Relaxed point defects in YRh4Ge6 (I-42m)

Each is one defect in a periodic cell, named by the atoms that it adds and removes. Nearby atoms may have rearranged, and its site needn't be the most stable one. Unless it was free, the lattice is the bulk crystal's, which may come from another functional.

One interstitial Cu atom (CuGe36Rh24Y6), relaxed in r2SCAN with the lattice free:
67
Lattice="6.5565 6.5565 0 6.5577 -6.5577 0 -3.2783 -3.2783 -13.4652" pbc="T T T"
Ge 3.287 -0.008 -13.413
Ge 0.009 -3.286 -13.282
Rh 5.359 -5.36 -12.689
Rh 7.773 -1.213 -12.689
Rh 1.214 -1.194 -12.638
Rh 5.361 1.178 -12.638
Ge 5.424 -7.683 -11.743
Ge 1.152 -5.447 -11.743
Ge 7.677 -5.424 -11.726
Ge 5.455 -1.15 -11.726
Ge 4.402 -4.407 -10.743
Ge 2.178 -2.163 -10.716
Ge 8.73 -2.166 -10.743
Ge 4.396 2.148 -10.716
Rh 2.088 -4.488 -9.776
Rh -2.07 -2.084 -9.776
Rh 4.488 -2.096 -9.773
Rh 2.086 2.08 -9.773
Ge 3.288 -6.565 -8.996
Ge 0.009 -3.286 -8.996
Ge 6.566 -3.287 -8.993
Y 0.02 -0.011 -8.989
Ge 3.287 -0.008 -8.974
Y 6.555 -0.005 -8.989
Rh 4.482 -4.494 -8.216
Rh 2.089 -2.093 -8.193
Rh 8.651 -2.079 -8.216
Rh 4.486 2.078 -8.193
Ge 8.722 -4.389 -7.257
Ge 4.41 -2.184 -7.257
Ge 2.167 -4.408 -7.243
Ge 4.407 4.392 -7.243
Ge 5.426 -5.456 -6.258
Ge 7.707 -1.118 -6.258
Ge 1.128 -1.152 -6.231
Ge 5.446 1.136 -6.231
Rh 7.752 -5.36 -5.339
Rh -1.196 -1.214 -5.293
Rh 5.381 -1.214 -5.339
Rh 7.771 1.198 -5.293
Ge 3.287 -0.008 -4.696
Ge 6.566 -3.287 -4.566
Y 3.282 -3.282 -4.487
Ge 9.845 -0.009 -4.513
Y 3.293 3.266 -4.487
Ge 6.566 3.27 -4.477
Rh 5.348 -5.365 -3.719
Rh 1.203 -1.205 -3.676
Rh 7.784 -1.209 -3.719
Rh 5.372 1.189 -3.676
Ge 7.648 -5.369 -2.805
Ge 5.485 -1.205 -2.805
Ge 11.991 -1.123 -2.758
Ge 7.698 1.106 -2.758
Cu 3.287 -0.008 -2.256
Ge 4.403 -4.418 -1.758
Ge 8.73 -2.156 -1.758
Ge 2.091 -2.204 -1.708
Ge 4.484 2.188 -1.708
Rh 4.486 -2.092 -0.836
Rh 11.044 -2.07 -0.798
Rh 2.089 2.076 -0.836
Rh 8.645 2.053 -0.798
Ge 6.566 -3.287 -0.037
Y 0.014 -0.005 -0.027
Y 6.56 -0.01 -0.027
Ge 9.845 -0.009 -0.003
